Relaxed surfaces of Li3Au13 (Im-3m)

Miller indices refer to the conventional cell with roughly a = 8.1 Å. A slab's termination, or an adsorbate's site, needn't be the most stable one. Unless it was free, the lattice is the bulk crystal's, which may come from another functional.

A (111) slab (65 Au and 15 Li atoms), relaxed in r2SCAN:
80
Lattice="11.4692 0 0 5.7346 9.9326 0 0 0 23.6465" pbc="T T F"
Li 8.611 4.971 6.946
Li 14.328 4.971 6.946
Li 11.469 9.922 6.946
Au 0 0 7.058
Au 4.306 2.486 7.118
Au 7.163 2.486 7.118
Au 10.055 2.498 7.129
Au 12.884 2.498 7.129
Au 5.735 4.96 7.118
Au 7.19 7.459 7.129
Au 15.748 7.459 7.129
Au 8.605 9.909 7.129
Au 14.333 9.909 7.129
Au 11.469 4.922 7.172
Au 9.998 7.471 7.172
Au 12.941 7.471 7.172
Li 11.469 3.3 9.429
Li 8.593 8.282 9.429
Li 14.346 8.282 9.429
Au 1.448 0.836 9.543
Au 4.284 0.784 9.466
Au 7.185 0.784 9.466
Au 10.021 0.836 9.543
Au 2.821 3.318 9.466
Au 5.735 3.311 9.496
Au 8.648 3.318 9.466
Au 4.271 5.83 9.466
Au 7.198 5.83 9.466
Au 10.018 5.784 9.459
Au 12.921 5.784 9.459
Au 5.735 8.26 9.543
Au 11.469 8.298 9.459
Au 5.735 1.627 11.834
Li 2.867 1.655 11.823
Li 8.602 1.655 11.823
Au 11.469 1.684 11.812
Au 10.016 4.104 11.823
Au 12.923 4.104 11.823
Au 4.276 4.153 11.834
Au 7.193 4.153 11.834
Li 5.735 6.622 11.823
Au 8.562 6.622 11.823
Au 11.469 6.622 11.823
Au 14.376 6.622 11.823
Au 7.193 9.091 11.812
Au 10.016 9.14 11.823
Au 12.923 9.14 11.823
Au 15.745 9.091 11.812
Au 4.286 2.475 14.103
Au 7.183 2.475 14.103
Au 5.735 4.983 14.103
Au 0 0 14.151
Li 5.735 0.011 14.217
Au 10.019 2.527 14.18
Au 12.919 2.527 14.18
Au 11.469 4.946 14.188
Li 2.876 4.961 14.217
Li 8.593 4.961 14.217
Au 7.198 7.413 14.18
Au 15.74 7.413 14.18
Au 10.018 7.46 14.188
Au 12.921 7.46 14.188
Au 8.648 9.925 14.18
Au 14.29 9.925 14.18
Au 1.428 0.825 16.529
Au 4.32 0.813 16.517
Au 7.149 0.813 16.517
Au 10.041 0.825 16.529
Au 2.864 3.335 16.517
Au 8.605 3.335 16.517
Au 4.279 5.785 16.517
Au 7.19 5.785 16.517
Au 9.998 5.772 16.474
Au 12.941 5.772 16.474
Au 5.735 8.283 16.529
Au 11.469 8.321 16.474
Au 5.735 3.311 16.589
Li 11.469 3.321 16.7
Li 8.611 8.272 16.7
Li 14.328 8.272 16.7

A (211) slab (52 Au and 12 Li atoms), relaxed in r2SCAN with the first 24 atoms held:
64
Lattice="7.0234 0 0 0 11.4692 0 0 0 26.6686" pbc="T T F"
Li 0 0 11.26
Au 0 2.829 11.26
Au 0 5.735 11.26
Au 0 8.64 11.26
Au 2.341 1.453 12.054
Au 2.372 4.282 12.098
Au 2.372 7.187 12.098
Au 2.341 10.017 12.054
Au 4.713 0 12.893
Li 4.682 2.867 12.915
Au 4.651 5.735 12.937
Li 4.682 8.602 12.915
Au 6.992 1.453 13.732
Au 6.992 10.017 13.732
Au 0 4.282 13.776
Au 0 7.187 13.776
Au 2.341 0 14.57
Au 2.341 2.905 14.57
Li 2.341 5.735 14.57
Au 2.341 8.564 14.57
Au 4.713 1.453 15.409
Au 4.682 4.282 15.365
Au 4.682 7.187 15.365
Au 4.713 10.017 15.409
Au 2.409 1.484 7.331
Au 2.4 4.255 7.323
Au 2.4 7.214 7.323
Au 2.409 9.985 7.331
Li 4.712 5.735 7.737
Au 4.737 0 7.839
Au 4.731 2.89 7.884
Au 4.731 8.579 7.884
Au 7.002 1.447 8.695
Au 6.967 4.325 8.672
Au 6.967 7.144 8.672
Au 7.002 10.022 8.695
Li 2.336 2.868 9.613
Au 2.327 5.735 9.642
Li 2.336 8.601 9.613
Au 2.231 0 9.684
Au 4.664 4.284 10.415
Au 4.664 7.185 10.415
Au 4.696 1.439 10.465
Au 4.696 10.03 10.465
Au 7.001 0 16.23
Au 7.016 5.735 16.209
Li 7.011 2.883 16.27
Li 7.011 8.586 16.27
Au 2.33 4.28 17.021
Au 2.33 7.189 17.021
Au 2.393 1.456 17.087
Au 2.393 10.013 17.087
Au 4.634 2.866 17.972
Au 4.634 8.603 17.972
Li 4.622 0 18.134
Au 4.592 5.735 18.183
Au 6.915 1.498 18.631
Au 6.915 9.971 18.631
Au 6.916 4.255 18.72
Au 6.916 7.214 18.72
Au 2.095 0 19.434
Au 2.119 5.735 19.41
Li 2.223 2.874 19.513
Li 2.223 8.595 19.513

A (110) slab (26 Au and 6 Li atoms), relaxed in r2SCAN:
32
Lattice="7.0234 0 0 -2.3411 6.6217 0 0 0 25.6892" pbc="T T F"
Li 4.811 1.564 7.193
Au -2.304 6.595 7.545
Au 2.414 0.869 8.465
Au 0.005 2.534 8.468
Au 4.668 4.057 8.465
Au 2.295 5.772 8.468
Au 2.323 3.323 9.848
Au -0.041 4.995 9.91
Au 4.687 1.652 9.991
Li 6.981 0.03 10.057
Au 2.317 0.799 11.421
Au -0.031 2.497 11.423
Au 4.702 4.171 11.421
Au 2.318 5.818 11.423
Au 7.009 0.01 12.83
Li -0.014 4.976 12.83
Li 4.669 1.665 12.859
Au 2.327 3.321 12.859
Au 2.36 0.86 14.268
Au -0.023 2.507 14.266
Au 4.658 4.11 14.268
Au 2.311 5.808 14.266
Li 2.298 3.341 15.632
Au 0.005 4.963 15.698
Au 7.006 0.013 15.841
Au 4.641 1.684 15.779
Au 2.327 0.746 17.225
Au -0.047 2.461 17.221
Au 4.755 4.179 17.225
Au 2.347 5.845 17.221
Au 2.379 3.284 18.145
Li 0.129 4.875 18.496

A (100) slab (39 Au and 9 Li atoms), relaxed in r2SCAN with the first 16 atoms held:
48
Lattice="8.1099 0 0 0 8.1099 0 0 0 24.3842" pbc="T T F"
Li 0 0 11.165
Li 4.055 0 11.165
Au 2.001 2.001 11.165
Au 6.109 2.001 11.165
Li 0 4.055 11.165
Au 4.055 4.055 11.165
Au 2.001 6.109 11.165
Au 6.109 6.109 11.165
Au 2.054 0 13.166
Au 6.056 0 13.166
Au 4.055 2.001 13.219
Au 0 2.054 13.166
Au 2.001 4.055 13.219
Au 6.109 4.055 13.219
Au 0 6.056 13.166
Au 4.055 6.109 13.219
Au 0 0 6.764
Li 4.055 0 6.984
Li 0 4.055 6.984
Li 4.055 4.055 6.979
Au 1.92 1.92 7.143
Au 6.19 1.92 7.143
Au 1.92 6.19 7.143
Au 6.19 6.19 7.143
Au 4.055 2.037 8.992
Au 2.037 4.055 8.992
Au 6.073 4.055 8.992
Au 4.055 6.073 8.992
Au 2.081 0 9.219
Au 6.029 0 9.219
Au 0 2.081 9.219
Au 0 6.029 9.219
Au 0 0 15.242
Au 2.056 2.056 15.224
Au 6.053 2.056 15.224
Au 2.056 6.053 15.224
Au 6.053 6.053 15.224
Li 4.055 0 15.269
Li 0 4.055 15.269
Li 4.055 4.055 15.298
Au 2.106 0 17.198
Au 6.004 0 17.198
Au 4.055 2.043 17.234
Au 0 2.106 17.198
Au 2.043 4.055 17.234
Au 6.067 4.055 17.234
Au 0 6.004 17.198
Au 4.055 6.067 17.234
